Relaxed structures from a DFT study of TiI adsorbed on Si/Ti-terminated C54-TiSi2(131) (axes a < b < c)

They can include metastable forms and reference structures, such as a clean host or a free molecule. Learned potentials proposed many of the starting structures, and made any amorphous part.

A slab (ISi48Ti25), relaxed in rev-vdW-DF2 with the first 36 atoms held:
74
Lattice="11.2998 0 0 -0.3276 9.7828 0 0 0 22.5" pbc="T T F"
Ti 2.534 0.134 6.02
Si -0.004 1.211 6
Si 8.731 2.317 6.04
Ti 6.192 3.394 6.02
Si 3.653 4.472 6
Si 1.088 5.578 6.04
Ti 9.849 6.655 6.02
Si 7.311 7.733 6
Si 4.746 8.839 6.04
Si 6.667 0.95 6.576
Si 4.103 2.057 6.615
Ti 1.564 3.134 6.596
Si 10.325 4.211 6.576
Si 7.76 5.317 6.615
Ti 5.221 6.395 6.596
Si 2.682 7.472 6.576
Si 0.117 8.578 6.615
Ti 8.879 9.656 6.596
Si 4.083 0.167 8.302
Si 1.518 1.274 8.342
Ti 10.279 2.351 8.322
Si 7.74 3.428 8.302
Si 5.175 4.535 8.342
Ti 2.636 5.612 8.322
Si 0.098 6.689 8.302
Si 8.832 7.796 8.342
Ti 6.294 8.873 8.322
Si 8.189 1.013 8.918
Ti 5.651 2.09 8.898
Si 3.112 3.168 8.878
Si 0.547 4.274 8.918
Ti 9.308 5.351 8.898
Si 6.769 6.428 8.878
Si 4.204 7.535 8.918
Ti 1.666 8.612 8.898
Si 10.427 9.69 8.878
Si 0.508 2.395 10.634
Ti 6.748 4.524 10.582
Si 4.152 5.665 10.556
Si 7.811 8.896 10.625
Si 5.581 0.271 10.705
Ti 3.038 1.349 10.71
Si 9.268 3.496 10.678
Si 1.603 6.793 10.692
Ti 10.35 7.844 10.681
Ti 9.725 1.019 11.207
Si 7.228 2.106 11.234
Ti 2.09 4.313 11.226
Si 10.892 5.39 11.163
Si 3.221 8.7 11.199
Si 0.937 0.004 11.261
Si 4.631 3.264 11.29
Si 8.241 6.507 11.285
Ti 5.717 7.596 11.304
Si 5.65 5.467 12.595
Si 8.338 4.496 12.848
Ti 7.113 0.214 12.924
Ti 10.772 3.531 12.901
Ti 3.151 6.79 12.867
Si 0.672 7.827 12.922
Si 4.66 1.339 13.017
Si 1.992 2.51 13.011
Si 9.289 8.985 12.989
Ti 2.488 0.043 13.45
Ti 9.877 6.48 13.419
Si 11.237 1.048 13.475
Si 8.743 2.043 13.537
Si 1.06 5.406 13.482
Si 7.446 7.494 13.532
Ti 6.228 3.284 13.621
Si 3.589 4.367 13.598
Si 4.566 8.75 13.62
Ti 5.399 6.539 14.668
I 6.262 4.377 16.253

A slab (ISi48Ti25), relaxed in rev-vdW-DF2 with the first 36 atoms held:
74
Lattice="11.2998 0 0 -0.3276 9.7828 0 0 0 22.5" pbc="T T F"
Ti 2.534 0.134 6.02
Si -0.004 1.211 6
Si 8.731 2.317 6.04
Ti 6.192 3.394 6.02
Si 3.653 4.472 6
Si 1.088 5.578 6.04
Ti 9.849 6.655 6.02
Si 7.311 7.733 6
Si 4.746 8.839 6.04
Si 6.667 0.95 6.576
Si 4.103 2.057 6.615
Ti 1.564 3.134 6.596
Si 10.325 4.211 6.576
Si 7.76 5.317 6.615
Ti 5.221 6.395 6.596
Si 2.682 7.472 6.576
Si 0.117 8.578 6.615
Ti 8.879 9.656 6.596
Si 4.083 0.167 8.302
Si 1.518 1.274 8.342
Ti 10.279 2.351 8.322
Si 7.74 3.428 8.302
Si 5.175 4.535 8.342
Ti 2.636 5.612 8.322
Si 0.098 6.689 8.302
Si 8.832 7.796 8.342
Ti 6.294 8.873 8.322
Si 8.189 1.013 8.918
Ti 5.651 2.09 8.898
Si 3.112 3.168 8.878
Si 0.547 4.274 8.918
Ti 9.308 5.351 8.898
Si 6.769 6.428 8.878
Si 4.204 7.535 8.918
Ti 1.666 8.612 8.898
Si 10.427 9.69 8.878
Si 0.496 2.374 10.625
Si 4.166 5.656 10.634
Ti 10.405 7.785 10.583
Si 7.81 8.927 10.556
Si 5.588 0.271 10.692
Ti 3.035 1.321 10.681
Si 9.238 3.532 10.705
Ti 6.695 4.611 10.71
Si 1.626 6.757 10.677
Si 7.205 2.179 11.199
Ti 2.083 4.28 11.207
Si 10.885 5.367 11.234
Ti 5.748 7.574 11.225
Si 3.249 8.65 11.163
Ti 9.701 1.075 11.305
Si 4.594 3.266 11.263
Si 8.288 6.524 11.29
Si 0.599 9.768 11.284
Si 9.306 8.729 12.596
Si 0.697 7.758 12.849
Ti 7.137 0.268 12.867
Si 4.658 1.304 12.92
Ti 10.77 3.474 12.924
Ti 3.13 6.792 12.9
Si 1.975 2.462 12.989
Si 8.317 4.6 13.016
Si 5.649 5.773 13.011
Ti 2.237 9.741 13.419
Si 0.133 0.972 13.532
Ti 6.144 3.305 13.45
Si 3.595 4.309 13.475
Si 1.099 5.307 13.537
Si 4.719 8.666 13.482
Si 8.549 2.229 13.62
Ti 9.886 6.545 13.619
Si 7.246 7.628 13.598
Ti 9.385 0.022 14.669
I 9.912 7.636 16.252

A slab (ISi48Ti25, net moment 1.3 μB), relaxed in rev-vdW-DF2 with the first 36 atoms held:
74
Lattice="11.2998 0 0 -0.3276 9.7828 0 0 0 22.5" pbc="T T F"
Ti 2.534 0.134 6.02
Si -0.004 1.211 6
Si 8.731 2.317 6.04
Ti 6.192 3.394 6.02
Si 3.653 4.472 6
Si 1.088 5.578 6.04
Ti 9.849 6.655 6.02
Si 7.311 7.733 6
Si 4.746 8.839 6.04
Si 6.667 0.95 6.576
Si 4.103 2.057 6.615
Ti 1.564 3.134 6.596
Si 10.325 4.211 6.576
Si 7.76 5.317 6.615
Ti 5.221 6.395 6.596
Si 2.682 7.472 6.576
Si 0.117 8.578 6.615
Ti 8.879 9.656 6.596
Si 4.083 0.167 8.302
Si 1.518 1.274 8.342
Ti 10.279 2.351 8.322
Si 7.74 3.428 8.302
Si 5.175 4.535 8.342
Ti 2.636 5.612 8.322
Si 0.098 6.689 8.302
Si 8.832 7.796 8.342
Ti 6.294 8.873 8.322
Si 8.189 1.013 8.918
Ti 5.651 2.09 8.898
Si 3.112 3.168 8.878
Si 0.547 4.274 8.918
Ti 9.308 5.351 8.898
Si 6.769 6.428 8.878
Si 4.204 7.535 8.918
Ti 1.666 8.612 8.898
Si 10.427 9.69 8.878
Si 0.512 2.385 10.623
Si 4.18 5.64 10.614
Si 1.636 6.757 10.641
Si 7.815 8.923 10.618
Si 5.583 0.262 10.684
Ti 3.045 1.326 10.678
Si 9.25 3.525 10.686
Ti 6.705 4.59 10.674
Ti 10.352 7.868 10.708
Ti 9.733 1.045 11.229
Si 7.224 2.146 11.175
Ti 2.093 4.293 11.188
Si 10.889 5.421 11.206
Ti 5.731 7.569 11.204
Si 3.232 8.655 11.178
Si 4.612 3.257 11.276
Si 8.26 6.527 11.289
Si 0.632 9.775 11.291
Ti 7.115 0.281 12.885
Si 4.669 1.281 12.909
Ti 10.784 3.536 12.889
Si 8.332 4.555 12.909
Ti 3.156 6.777 12.882
Si 0.74 7.733 12.875
Si 1.986 2.481 12.978
Si 5.641 5.727 12.968
Si 9.257 9.039 13.069
Si 8.702 2.122 13.487
Ti 6.204 3.263 13.452
Si 3.622 4.296 13.475
Si 1.158 5.303 13.536
Ti 9.846 6.565 13.546
Si 7.23 7.594 13.454
Si 4.74 8.632 13.527
Ti 2.188 9.755 13.479
Si 0.021 1.172 13.7
Ti -0.215 8.756 14.923
I 9.994 6.741 16.385
